Relaxed structures: Fm-3m MgO(100) on Fm-3m Ar(100)

8 cells of MgO(100) on 5 of Ar(100), with [010] along [01-3]; the film is strained by −2.2% and −2.2% in the plane and +1.5% along its normal. The learned potential PET-MAD placed the film on the substrate, for up to three pairs of terminations. DFT then relaxed up to 6 Å on each side of the interface, with the rest of the substrate held and the rest of the film rigid, and the same atoms of each slab alone.

The interface (35 Ar, 72 Mg and 72 O atoms), relaxed in r2SCAN+rVV10:
179
Lattice="3.6603 7.3206 0 -7.3206 3.6603 0 0 0 50.4" pbc="T T F"
Ar -3.716 3.652 7
Ar -0.056 3.652 7
Ar -3.716 7.312 7
Ar -0.056 7.312 7
Ar 3.604 7.312 7
Ar -1.859 1.823 9.739
Ar -5.52 5.484 9.739
Ar -1.859 5.484 9.739
Ar 1.801 5.484 9.739
Ar -1.859 9.144 9.739
Ar 0 0 12.467
Ar -3.66 3.66 12.467
Ar 0 3.66 12.467
Ar -3.66 7.321 12.467
Ar 0 7.321 12.467
Ar -1.83 1.83 15.055
Ar -5.49 5.49 15.055
Ar -1.83 5.49 15.055
Ar 1.83 5.49 15.055
Ar -1.83 9.151 15.055
Ar 0 0 17.644
Ar -3.66 3.66 17.644
Ar 0 3.66 17.644
Ar -3.66 7.321 17.644
Ar 0 7.321 17.644
Ar -1.801 9.171 20.273
Ar -1.821 1.888 20.355
Ar -5.452 5.55 20.421
Ar 1.863 5.575 20.367
Ar -1.818 5.499 20.545
Ar -3.804 3.507 23.052
Ar -0.132 0.354 23.169
Ar 0.351 3.807 23.175
Ar 0.051 7.271 23.175
Ar -3.414 7.823 23.157
Mg -0.702 0.48 26.416
O -2.533 1.396 26.381
Mg -4.363 2.31 26.422
O 0.212 2.309 26.388
O -6.191 3.224 26.385
Mg -1.618 3.225 26.424
O -3.447 4.141 26.394
Mg 1.127 4.139 26.419
Mg -5.278 5.055 26.426
O -0.704 5.055 26.385
Mg -2.533 5.97 26.425
O 2.043 5.969 26.378
O -4.364 6.883 26.387
Mg 0.212 6.886 26.415
O -1.618 7.8 26.387
Mg -3.448 8.715 26.419
O -0.703 0.479 28.54
Mg -2.533 1.395 28.533
O -4.363 2.309 28.542
Mg 0.212 2.31 28.533
Mg -6.193 3.225 28.533
O -1.617 3.225 28.543
Mg -3.448 4.14 28.535
O 1.127 4.141 28.541
O -5.279 5.055 28.544
Mg -0.702 5.056 28.533
O -2.533 5.971 28.544
Mg 2.042 5.97 28.532
Mg -4.363 6.886 28.534
O 0.213 6.885 28.54
Mg -1.617 7.801 28.533
O -3.448 8.716 28.541
Mg -0.703 0.48 30.668
O -2.533 1.395 30.67
Mg -4.363 2.31 30.668
O 0.212 2.31 30.67
O -6.193 3.225 30.67
Mg -1.618 3.225 30.669
O -3.448 4.14 30.671
Mg 1.127 4.141 30.668
Mg -5.278 5.055 30.669
O -0.702 5.055 30.67
Mg -2.533 5.971 30.669
O 2.042 5.97 30.67
O -4.363 6.886 30.67
Mg 0.213 6.886 30.668
O -1.618 7.801 30.67
Mg -3.448 8.716 30.668
O -0.703 0.48 32.8
Mg -2.533 1.395 32.8
O -4.363 2.31 32.8
Mg 0.212 2.31 32.8
Mg -6.193 3.225 32.8
O -1.618 3.225 32.8
Mg -3.448 4.14 32.8
O 1.127 4.14 32.8
O -5.278 5.055 32.8
Mg -0.703 5.055 32.8
O -2.533 5.97 32.8
Mg 2.042 5.97 32.8
Mg -4.363 6.886 32.8
O 0.212 6.886 32.8
Mg -1.618 7.801 32.8
O -3.448 8.716 32.8
Mg -0.703 0.48 34.923
O -2.533 1.395 34.923
Mg -4.363 2.31 34.923
O 0.212 2.31 34.923
O -6.193 3.225 34.923
Mg -1.618 3.225 34.923
O -3.448 4.14 34.923
Mg 1.127 4.14 34.923
Mg -5.278 5.055 34.923
O -0.703 5.055 34.923
Mg -2.533 5.97 34.923
O 2.042 5.97 34.923
O -4.363 6.886 34.923
Mg 0.212 6.886 34.923
O -1.618 7.801 34.923
Mg -3.448 8.716 34.923
O -0.703 0.48 37.047
Mg -2.533 1.395 37.047
O -4.363 2.31 37.047
Mg 0.212 2.31 37.047
Mg -6.193 3.225 37.047
O -1.618 3.225 37.047
Mg -3.448 4.14 37.047
O 1.127 4.14 37.047
O -5.278 5.055 37.047
Mg -0.703 5.055 37.047
O -2.533 5.97 37.047
Mg 2.042 5.97 37.047
Mg -4.363 6.886 37.047
O 0.212 6.886 37.047
Mg -1.618 7.801 37.047
O -3.448 8.716 37.047
Mg -0.705 0.479 39.173
O -2.535 1.395 39.154
Mg -4.365 2.309 39.173
O 0.21 2.31 39.154
O -6.195 3.225 39.154
Mg -1.62 3.225 39.173
O -3.45 4.14 39.154
Mg 1.125 4.14 39.173
Mg -5.28 5.055 39.173
O -0.705 5.055 39.154
Mg -2.535 5.97 39.173
O 2.041 5.97 39.154
O -4.365 6.885 39.154
Mg 0.21 6.885 39.173
O -1.62 7.8 39.154
Mg -3.45 8.715 39.173
O -0.706 0.48 41.273
Mg -2.536 1.394 41.292
O -4.366 2.31 41.273
Mg 0.209 2.309 41.292
Mg -6.197 3.225 41.292
O -1.621 3.225 41.273
Mg -3.451 4.139 41.292
O 1.124 4.14 41.273
O -5.281 5.055 41.273
Mg -0.706 5.055 41.292
O -2.536 5.97 41.273
Mg 2.039 5.97 41.292
Mg -4.366 6.885 41.292
O 0.209 6.885 41.273
Mg -1.621 7.8 41.292
O -3.451 8.715 41.273
Mg -0.706 0.479 43.408
O -2.536 1.395 43.42
Mg -4.367 2.309 43.408
O 0.209 2.31 43.42
O -6.197 3.225 43.42
Mg -1.622 3.225 43.408
O -3.451 4.14 43.42
Mg 1.124 4.14 43.408
Mg -5.282 5.055 43.408
O -0.706 5.055 43.42
Mg -2.537 5.97 43.408
O 2.039 5.97 43.42
O -4.367 6.885 43.42
Mg 0.209 6.885 43.408
O -1.621 7.8 43.42
Mg -3.452 8.715 43.408

The strained slab of Fm-3m MgO(100) alone (72 Mg and 72 O atoms), relaxed in r2SCAN+rVV10:
144
Lattice="3.6603 7.3206 0 -7.3206 3.6603 0 0 0 30.24" pbc="T T F"
Mg -0.701 0.481 6.623
O -2.531 1.397 6.585
Mg -4.362 2.312 6.623
O 0.214 2.312 6.585
O -6.192 3.227 6.585
Mg -1.616 3.227 6.623
O -3.446 4.142 6.585
Mg 1.129 4.142 6.623
Mg -5.277 5.057 6.623
O -0.701 5.057 6.585
Mg -2.531 5.972 6.623
O 2.044 5.972 6.585
O -4.362 6.887 6.585
Mg 0.214 6.887 6.623
O -1.616 7.802 6.585
Mg -3.446 8.717 6.623
O -0.701 0.481 8.74
Mg -2.531 1.397 8.734
O -4.362 2.312 8.74
Mg 0.214 2.312 8.734
Mg -6.192 3.227 8.734
O -1.616 3.227 8.74
Mg -3.446 4.142 8.734
O 1.129 4.142 8.74
O -5.277 5.057 8.74
Mg -0.701 5.057 8.734
O -2.531 5.972 8.74
Mg 2.044 5.972 8.734
Mg -4.361 6.887 8.734
O 0.214 6.887 8.74
Mg -1.616 7.802 8.734
O -3.446 8.717 8.74
Mg -0.701 0.481 10.867
O -2.531 1.397 10.867
Mg -4.361 2.312 10.867
O 0.214 2.312 10.867
O -6.191 3.227 10.867
Mg -1.616 3.227 10.867
O -3.446 4.142 10.867
Mg 1.129 4.142 10.867
Mg -5.276 5.057 10.867
O -0.701 5.057 10.867
Mg -2.531 5.972 10.867
O 2.044 5.972 10.867
O -4.361 6.887 10.867
Mg 0.214 6.887 10.867
O -1.616 7.802 10.867
Mg -3.446 8.717 10.867
O -0.701 0.481 12.997
Mg -2.531 1.397 12.997
O -4.361 2.312 12.997
Mg 0.214 2.312 12.997
Mg -6.191 3.227 12.997
O -1.616 3.227 12.997
Mg -3.446 4.142 12.997
O 1.129 4.142 12.997
O -5.276 5.057 12.997
Mg -0.701 5.057 12.997
O -2.531 5.972 12.997
Mg 2.045 5.972 12.997
Mg -4.361 6.887 12.997
O 0.214 6.887 12.997
Mg -1.616 7.802 12.997
O -3.446 8.717 12.997
Mg -0.701 0.481 15.12
O -2.531 1.397 15.12
Mg -4.361 2.312 15.12
O 0.214 2.312 15.12
O -6.191 3.227 15.12
Mg -1.616 3.227 15.12
O -3.446 4.142 15.12
Mg 1.129 4.142 15.12
Mg -5.276 5.057 15.12
O -0.701 5.057 15.12
Mg -2.531 5.972 15.12
O 2.045 5.972 15.12
O -4.361 6.887 15.12
Mg 0.214 6.887 15.12
O -1.616 7.802 15.12
Mg -3.446 8.717 15.12
O -0.701 0.481 17.244
Mg -2.531 1.397 17.244
O -4.361 2.312 17.244
Mg 0.214 2.312 17.244
Mg -6.191 3.227 17.244
O -1.616 3.227 17.244
Mg -3.446 4.142 17.244
O 1.129 4.142 17.244
O -5.276 5.057 17.244
Mg -0.701 5.057 17.244
O -2.531 5.972 17.244
Mg 2.045 5.972 17.244
Mg -4.361 6.887 17.244
O 0.214 6.887 17.244
Mg -1.616 7.802 17.244
O -3.446 8.717 17.244
Mg -0.703 0.481 19.37
O -2.533 1.396 19.351
Mg -4.363 2.311 19.37
O 0.213 2.311 19.351
O -6.193 3.227 19.351
Mg -1.618 3.226 19.37
O -3.448 4.142 19.351
Mg 1.128 4.141 19.37
Mg -5.278 5.056 19.37
O -0.702 5.057 19.351
Mg -2.533 5.971 19.37
O 2.043 5.972 19.351
O -4.363 6.887 19.351
Mg 0.212 6.886 19.37
O -1.618 7.802 19.351
Mg -3.448 8.717 19.37
O -0.704 0.481 21.47
Mg -2.534 1.396 21.489
O -4.364 2.311 21.47
Mg 0.211 2.311 21.489
Mg -6.194 3.226 21.489
O -1.619 3.226 21.47
Mg -3.449 4.141 21.489
O 1.126 4.141 21.47
O -5.279 5.056 21.47
Mg -0.704 5.056 21.489
O -2.534 5.971 21.47
Mg 2.041 5.971 21.489
Mg -4.364 6.886 21.489
O 0.211 6.887 21.47
Mg -1.619 7.801 21.489
O -3.449 8.717 21.47
Mg -0.704 0.481 23.605
O -2.534 1.396 23.617
Mg -4.365 2.311 23.605
O 0.211 2.311 23.617
O -6.194 3.226 23.617
Mg -1.619 3.226 23.605
O -3.449 4.141 23.617
Mg 1.126 4.141 23.605
Mg -5.28 5.056 23.605
O -0.704 5.056 23.617
Mg -2.534 5.971 23.605
O 2.041 5.972 23.617
O -4.364 6.887 23.617
Mg 0.211 6.886 23.605
O -1.619 7.802 23.617
Mg -3.45 8.716 23.605
